Relaxed structures: P21/c MoO2(010) on P63/mmc MoTe2(0001)

3 cells of MoO2(010) on 7 of MoTe2(0001), with [201] along [5-4-10]; the film is strained by −1.9% and −4.0% in the plane and +3.5% along its normal. The learned potential PET-MAD placed the film on the substrate, for up to three pairs of terminations. DFT then relaxed up to 6 Å on each side of the interface, with the rest of the substrate held and the rest of the film rigid, and the same atoms of each slab alone.

The strained slab of P21/c MoO2(010) alone (30 Mo and 60 O atoms), relaxed in r2SCAN+rVV10:
90
Lattice="-1.7729 9.2123 0 -7.0916 -6.1415 0 0 0 25.92" pbc="T T F"
O -6.384 -2.815 6.748
O -5.499 -0.303 6.745
O -0.182 0.721 6.745
O -4.611 2.302 6.747
O -3.726 4.815 6.745
O -2.838 7.421 6.747
Mo -6.41 -4.261 8.019
Mo -4.636 0.857 8.019
Mo -2.864 5.976 8.018
Mo -5.613 -1.677 8.087
Mo -3.84 3.441 8.086
Mo -2.068 8.559 8.087
O -4.781 -3.351 8.72
O -3.911 -0.877 8.665
O -8.328 0.744 8.72
O -3.009 1.768 8.72
O -7.457 3.217 8.665
O -2.138 4.241 8.665
O -7.498 -3.884 9.446
O -5.725 1.234 9.445
O -3.952 6.352 9.445
O -6.775 -1.274 9.502
O -1.456 -0.25 9.502
O -5.002 3.844 9.502
Mo -3.008 -1.313 10.447
Mo -6.554 2.782 10.447
Mo -1.235 3.805 10.447
Mo -7.276 0.485 10.493
Mo -1.957 1.509 10.493
Mo -5.503 5.603 10.493
O -3.473 0.479 11.347
O -7.019 4.574 11.347
O -1.7 5.597 11.347
O -4.523 -2.088 11.453
O -8.069 2.006 11.453
O -2.75 3.03 11.453
O -7.169 -2.602 11.931
O -1.851 -1.579 11.931
O -5.396 2.516 11.931
O -6.133 -0.018 12.004
O -0.815 1.006 12.004
O -4.36 5.1 12.004
Mo -6.379 -4.124 12.928
Mo -4.606 0.994 12.928
Mo -2.833 6.112 12.928
Mo -5.711 -1.779 12.99
Mo -3.938 3.339 12.99
Mo -2.165 8.457 12.99
O -4.968 -3.296 14.037
O -4.22 -0.75 13.953
O -3.195 1.822 14.037
O -7.766 3.344 13.953
O -2.447 4.368 13.953
O -1.422 6.94 14.037
O -5.834 1.314 14.43
O -0.515 2.337 14.43
O -4.061 6.432 14.43
O -6.864 -1.266 14.544
O -1.545 -0.243 14.544
O -5.091 3.852 14.544
Mo -3.047 -1.266 15.419
Mo -6.593 2.829 15.419
Mo -1.274 3.852 15.419
Mo -7.296 0.496 15.479
Mo -1.977 1.52 15.479
Mo -5.523 5.614 15.479
O -3.463 0.493 16.501
O -7.009 4.588 16.501
O -1.69 5.611 16.501
O -4.494 -2.087 16.557
O -8.039 2.007 16.557
O -2.72 3.03 16.557
O -7.215 -2.592 17.055
O -1.897 -1.569 17.055
O -6.215 -0.004 17.125
O -0.896 1.02 17.125
O -5.442 2.525 17.055
O -4.442 5.114 17.125
Mo -6.406 -4.193 17.894
Mo -4.633 0.925 17.894
Mo -2.86 6.043 17.894
Mo -5.656 -1.764 17.964
Mo -3.883 3.354 17.964
Mo -2.11 8.472 17.964
O -4.662 -0.571 19.09
O -8.208 3.524 19.09
O -2.889 4.547 19.09
O -5.915 -3.046 19.337
O -4.143 2.072 19.337
O -2.37 7.19 19.337
